Relaxed structures: P63mc AlN(10-10) on P-3m1 La2O3(0001)

6 cells of AlN(10-10) on 7 of La2O3(0001), with [1-21-1] along [5-4-10]; the film is strained by +4.4% and −3.4% in the plane and +0.1% along its normal. The learned potential PET-MAD placed the film on the substrate, for up to three pairs of terminations. DFT then relaxed up to 6 Å on each side of the interface, with the rest of the substrate held and the rest of the film rigid, and the same atoms of each slab alone.

The interface (84 Al, 42 La, 84 N and 63 O atoms), relaxed in r2SCAN+rVV10:
273
Lattice="-1.9621 10.1951 0 -7.8482 -6.7967 0 0 0 50.4" pbc="T T F"
O -7.849 -4.535 7.45
O -5.888 -1.136 7.45
O -1.963 -1.136 7.45
O -7.849 2.262 7.45
O -3.925 2.262 7.45
O -5.887 5.66 7.45
O -1.963 5.66 7.45
La -7.851 -2.271 8.078
La -3.927 -2.271 8.078
La -5.889 1.127 8.078
La -1.965 1.127 8.078
La -7.851 4.525 8.078
La -3.927 4.525 8.078
La -1.965 7.924 8.078
O -7.846 -6.79 9.613
O -5.883 -3.392 9.613
O -7.846 0.007 9.613
O -3.921 0.007 9.613
O -5.883 3.405 9.613
O -1.959 3.405 9.613
O -3.921 6.803 9.613
La -7.851 -4.533 11.107
La -5.889 -1.135 11.107
La -1.965 -1.135 11.107
La -7.851 2.263 11.107
La -3.927 2.263 11.107
La -5.889 5.662 11.107
La -1.965 5.662 11.107
O -7.846 -2.265 11.78
O -3.922 -2.265 11.78
O -5.884 1.134 11.78
O -1.96 1.134 11.78
O -7.846 4.532 11.78
O -3.922 4.532 11.78
O -1.96 7.93 11.78
O -7.848 -4.531 13.546
O -5.886 -1.133 13.546
O -1.962 -1.133 13.546
O -7.848 2.266 13.546
O -3.924 2.266 13.546
O -5.886 5.664 13.546
O -1.962 5.664 13.546
La -7.848 -2.266 14.205
La -3.924 -2.266 14.205
La -5.886 1.133 14.205
La -1.962 1.133 14.205
La -7.848 4.531 14.205
La -3.924 4.531 14.205
La -1.962 7.929 14.205
O -5.886 -3.398 15.695
O -7.848 0 15.695
O -3.924 0 15.695
O 0 0 15.695
O -5.886 3.398 15.695
O -1.962 3.398 15.695
O -3.924 6.797 15.695
La -7.848 -4.531 17.186
La -5.886 -1.133 17.186
La -1.962 -1.133 17.186
La -7.848 2.266 17.186
La -3.924 2.266 17.186
La -5.886 5.664 17.186
La -1.962 5.664 17.186
O -7.848 -2.266 17.844
O -3.924 -2.266 17.844
O -5.886 1.133 17.844
O -1.962 1.133 17.844
O -7.848 4.531 17.844
O -3.924 4.531 17.844
O -1.962 7.929 17.844
O -7.817 -4.499 19.555
O -5.796 -1.118 19.62
O -7.944 2.238 19.576
O -5.937 5.643 19.647
O -1.985 5.606 19.661
O -1.936 -1.022 19.79
O -3.889 2.228 19.763
La -7.885 4.472 20.225
La -3.875 -2.262 20.304
La -7.781 -2.182 20.325
La -5.991 1.134 20.32
La -1.847 1.271 20.343
La -3.95 4.522 20.31
La -1.99 7.825 20.348
O -7.765 0.007 21.589
O -4.16 6.715 21.567
O -6.32 3.255 21.678
O -1.278 3.4 21.893
O -7.724 -6.345 22.061
O -5.73 -3.352 22.192
O -3.898 -0.162 22.423
O -3.777 4.231 22.881
O -2.108 7.95 22.873
La -5.733 5.507 23.022
La -7.956 2.287 23.256
La -2.019 5.662 23.33
La -7.693 -4.36 23.412
La -1.877 -0.987 23.393
La -4.195 2.188 23.822
La -5.633 -1.312 23.885
O -7.917 -2.073 24.328
O -5.12 7.358 24.337
O -6.663 0.773 24.408
O -1.75 1.398 24.356
O -6.091 3.61 24.372
N -9.181 1.65 25.907
N -8.337 4.507 25.899
N -2.356 5.603 25.901
N -5.403 -2.818 25.99
Al -8.447 -1.852 26.04
N -4.382 -0.057 26.025
N -3.466 2.769 26.049
Al -6.565 3.898 26.04
Al -5.563 6.862 26.028
Al -7.418 0.998 26.051
Al -1.747 2.058 26.058
Al -2.74 -0.615 26.516
Al -6.484 -4.093 26.82
N -8.352 -3.529 26.839
Al -9.372 3.269 26.808
Al -3.535 4.462 26.798
N -5.369 5.142 26.819
Al -2.463 7.25 26.784
N -7.31 -0.647 26.935
Al -5.513 -1.264 26.98
N -1.42 0.492 27.01
Al -4.561 1.604 26.962
N -6.347 2.242 26.954
N -4.329 7.885 26.99
N -5.853 -4.289 28.644
N -2.917 4.21 28.635
Al -5.983 5.279 28.646
N -1.919 7.035 28.644
N -4.837 -1.469 28.721
Al -7.958 -0.396 28.697
N -3.874 1.355 28.713
Al -6.983 2.445 28.706
N -8.795 3.074 28.658
Al -1.094 3.561 28.652
Al -3.014 -2.134 28.776
Al -2.033 0.753 28.784
Al -6.946 -5.495 29.579
Al -5.986 -2.681 29.597
N -7.816 -2.042 29.59
N -1.909 -0.903 29.637
Al -5.003 0.17 29.623
N -6.829 0.799 29.611
N -0.924 1.959 29.623
Al -4.016 3.021 29.589
N -5.848 3.65 29.594
Al -3.018 5.827 29.575
N -4.859 6.434 29.621
Al -2.036 8.66 29.578
N -5.353 -2.879 31.373
Al -8.431 -1.813 31.381
Al -2.545 -0.68 31.381
N -4.372 -0.047 31.373
Al -7.45 1.019 31.381
N -9.277 1.652 31.373
Al -1.564 2.152 31.381
N -3.391 2.785 31.373
Al -6.469 3.851 31.381
N -8.296 4.484 31.373
N -2.41 5.617 31.373
Al -5.488 6.683 31.381
Al -6.469 -4.079 32.29
N -8.296 -3.445 32.298
Al -5.488 -1.247 32.29
N -7.315 -0.613 32.298
N -1.429 0.519 32.298
Al -4.507 1.585 32.29
N -6.334 2.219 32.298
Al -9.412 3.284 32.29
Al -3.526 4.417 32.29
N -5.353 5.051 32.298
Al -2.545 7.249 32.29
N -4.372 7.883 32.298
N -5.844 -4.295 34.061
Al -3.036 -2.096 34.07
N -4.863 -1.463 34.061
Al -7.941 -0.397 34.07
Al -2.055 0.736 34.07
N -3.882 1.369 34.061
Al -6.96 2.435 34.07
N -8.787 3.068 34.061
Al -1.074 3.568 34.07
N -2.901 4.201 34.061
Al -5.979 5.267 34.07
N -1.92 7.033 34.061
Al -6.96 -5.495 34.978
Al -5.979 -2.663 34.978
N -7.806 -2.029 34.987
N -1.919 -0.897 34.987
Al -4.997 0.169 34.978
N -6.824 0.803 34.987
N -0.938 1.935 34.987
Al -4.016 3.001 34.978
N -5.843 3.635 34.987
Al -3.035 5.833 34.978
N -4.862 6.466 34.987
Al -2.054 8.665 34.978
N -5.353 -2.879 36.749
N -4.372 -0.047 36.749
N -9.277 1.652 36.749
N -3.391 2.785 36.749
N -8.296 4.484 36.749
N -2.41 5.617 36.749
Al -8.431 -1.813 36.758
Al -2.545 -0.68 36.758
Al -7.45 1.019 36.758
Al -1.564 2.152 36.758
Al -6.469 3.851 36.758
Al -5.488 6.683 36.758
Al -6.469 -4.079 37.667
N -8.296 -3.445 37.675
Al -5.488 -1.247 37.667
N -7.315 -0.613 37.675
N -1.429 0.519 37.675
Al -4.507 1.585 37.667
N -6.334 2.219 37.675
Al -9.412 3.284 37.667
Al -3.526 4.417 37.667
N -5.353 5.051 37.675
Al -2.545 7.249 37.667
N -4.372 7.883 37.675
N -5.836 -4.298 39.444
N -4.855 -1.466 39.444
N -3.874 1.366 39.444
N -8.779 3.065 39.444
N -2.893 4.198 39.444
N -1.912 7.03 39.444
Al -3.023 -2.102 39.453
Al -7.928 -0.403 39.453
Al -2.042 0.73 39.453
Al -6.947 2.429 39.453
Al -1.061 3.562 39.453
Al -5.966 5.261 39.453
Al -6.976 -5.489 40.313
Al -5.995 -2.657 40.313
Al -5.014 0.175 40.313
Al -4.033 3.007 40.313
Al -3.052 5.839 40.313
Al -2.071 8.671 40.313
N -7.803 -2.032 40.352
N -1.917 -0.899 40.352
N -6.822 0.8 40.352
N -0.936 1.933 40.352
N -5.841 3.632 40.352
N -4.86 6.464 40.352
N -5.32 -2.891 42.155
Al -8.394 -1.826 42.213
Al -2.508 -0.694 42.213
N -4.339 -0.059 42.155
Al -7.413 1.005 42.213
N -9.244 1.64 42.155
Al -1.527 2.138 42.213
N -3.358 2.773 42.155
Al -6.432 3.837 42.213
N -8.263 4.472 42.155
N -2.376 5.605 42.155
Al -5.451 6.669 42.213
Al -6.599 -4.033 42.79
Al -5.618 -1.201 42.79
Al -4.637 1.631 42.79
Al -9.542 3.33 42.79
Al -3.656 4.463 42.79
Al -2.675 7.295 42.79
N -8.251 -3.463 42.981
N -7.27 -0.631 42.981
N -1.384 0.502 42.981
N -6.289 2.201 42.981
N -5.309 5.033 42.981
N -4.327 7.865 42.981

The strained slab of P63mc AlN(10-10) alone (84 Al and 84 N atoms), relaxed in r2SCAN+rVV10:
168
Lattice="-1.9621 10.1951 0 -7.8482 -6.7967 0 0 0 30.24" pbc="T T F"
N -5.304 -2.893 6.646
N -4.323 -0.061 6.646
N -9.229 1.638 6.646
N -3.342 2.771 6.646
N -8.247 4.47 6.646
N -2.361 5.603 6.646
Al -8.559 -1.765 6.848
Al -2.673 -0.633 6.848
Al -7.578 1.066 6.848
Al -1.692 2.199 6.848
Al -6.597 3.898 6.848
Al -5.616 6.731 6.848
Al -6.426 -4.091 7.417
Al -5.444 -1.259 7.417
Al -4.463 1.573 7.418
Al -9.369 3.273 7.417
Al -3.482 4.405 7.417
Al -2.501 7.237 7.417
N -8.258 -3.455 7.487
N -7.277 -0.624 7.487
N -1.391 0.509 7.487
N -6.296 2.208 7.487
N -5.315 5.04 7.487
N -4.334 7.872 7.487
N -5.836 -4.295 9.282
Al -3.043 -2.09 9.319
N -4.855 -1.463 9.282
Al -7.948 -0.391 9.319
Al -2.062 0.741 9.319
N -3.874 1.37 9.282
Al -6.967 2.44 9.32
N -8.779 3.069 9.282
Al -1.081 3.574 9.32
N -2.893 4.201 9.282
Al -5.986 5.273 9.319
N -1.912 7.033 9.282
Al -6.94 -5.498 10.182
Al -5.959 -2.667 10.182
N -7.795 -2.03 10.2
N -1.909 -0.898 10.2
Al -4.978 0.166 10.182
N -6.814 0.802 10.2
N -0.929 1.935 10.2
Al -3.997 2.998 10.182
N -5.834 3.634 10.2
Al -3.016 5.829 10.182
N -4.852 6.466 10.2
Al -2.035 8.662 10.182
N -5.347 -2.878 11.969
Al -8.425 -1.812 11.977
Al -2.539 -0.679 11.977
N -4.366 -0.046 11.969
Al -7.444 1.02 11.977
N -9.271 1.653 11.969
Al -1.558 2.153 11.977
N -3.385 2.786 11.969
Al -6.463 3.852 11.977
N -8.29 4.485 11.969
N -2.404 5.618 11.969
Al -5.482 6.684 11.977
Al -6.463 -4.077 12.886
N -8.29 -3.444 12.894
Al -5.482 -1.246 12.886
N -7.309 -0.612 12.894
N -1.423 0.521 12.894
Al -4.501 1.586 12.886
N -6.328 2.22 12.894
Al -9.406 3.286 12.886
Al -3.52 4.418 12.886
N -5.347 5.052 12.894
Al -2.539 7.25 12.886
N -4.366 7.884 12.894
N -5.838 -4.294 14.657
Al -3.029 -2.095 14.666
N -4.856 -1.462 14.657
Al -7.935 -0.396 14.666
Al -2.049 0.737 14.666
N -3.875 1.37 14.657
Al -6.954 2.436 14.666
N -8.781 3.069 14.657
Al -1.067 3.569 14.666
N -2.894 4.202 14.657
Al -5.973 5.268 14.666
N -1.913 7.034 14.657
Al -6.953 -5.494 15.575
Al -5.972 -2.662 15.575
N -7.799 -2.028 15.583
N -1.913 -0.895 15.583
Al -4.991 0.17 15.575
N -6.818 0.804 15.583
N -0.932 1.937 15.583
Al -4.01 3.002 15.575
N -5.837 3.636 15.583
Al -3.029 5.834 15.575
N -4.856 6.468 15.583
Al -2.048 8.666 15.575
N -5.347 -2.878 17.345
N -4.366 -0.046 17.345
N -9.271 1.653 17.345
N -3.385 2.786 17.345
N -8.29 4.485 17.345
N -2.404 5.618 17.345
Al -8.425 -1.812 17.354
Al -2.539 -0.679 17.354
Al -7.444 1.02 17.354
Al -1.558 2.153 17.354
Al -6.463 3.852 17.354
Al -5.482 6.684 17.354
Al -6.463 -4.077 18.263
N -8.29 -3.444 18.271
Al -5.482 -1.246 18.263
N -7.309 -0.612 18.271
N -1.423 0.521 18.271
Al -4.501 1.586 18.263
N -6.328 2.22 18.271
Al -9.406 3.286 18.263
Al -3.52 4.418 18.263
N -5.347 5.052 18.271
Al -2.539 7.25 18.263
N -4.366 7.884 18.271
N -5.83 -4.297 20.04
Al -3.017 -2.1 20.049
N -4.849 -1.465 20.04
Al -7.922 -0.401 20.049
Al -2.036 0.731 20.049
N -3.868 1.367 20.04
Al -6.941 2.431 20.049
N -8.773 3.066 20.04
Al -1.055 3.563 20.049
N -2.887 4.199 20.04
Al -5.96 5.263 20.049
N -1.906 7.031 20.04
Al -6.97 -5.488 20.909
Al -5.989 -2.656 20.909
N -7.797 -2.03 20.948
N -1.91 -0.898 20.948
Al -5.008 0.176 20.909
N -6.816 0.801 20.948
N -0.929 1.934 20.948
Al -4.027 3.008 20.909
N -5.834 3.634 20.948
Al -3.046 5.84 20.909
N -4.854 6.465 20.948
Al -2.065 8.672 20.909
N -5.313 -2.89 22.751
Al -8.387 -1.825 22.809
Al -2.501 -0.693 22.809
N -4.332 -0.058 22.751
Al -7.406 1.007 22.809
N -9.237 1.641 22.751
Al -1.52 2.139 22.809
N -3.351 2.774 22.751
Al -6.425 3.839 22.809
N -8.256 4.473 22.751
N -2.37 5.606 22.751
Al -5.444 6.671 22.809
Al -6.593 -4.032 23.386
Al -5.612 -1.2 23.386
Al -4.631 1.632 23.386
Al -9.536 3.331 23.386
Al -3.65 4.464 23.386
Al -2.669 7.296 23.386
N -8.245 -3.461 23.577
N -7.264 -0.629 23.577
N -1.378 0.503 23.577
N -6.283 2.202 23.577
N -5.302 5.034 23.577
N -4.321 7.866 23.577
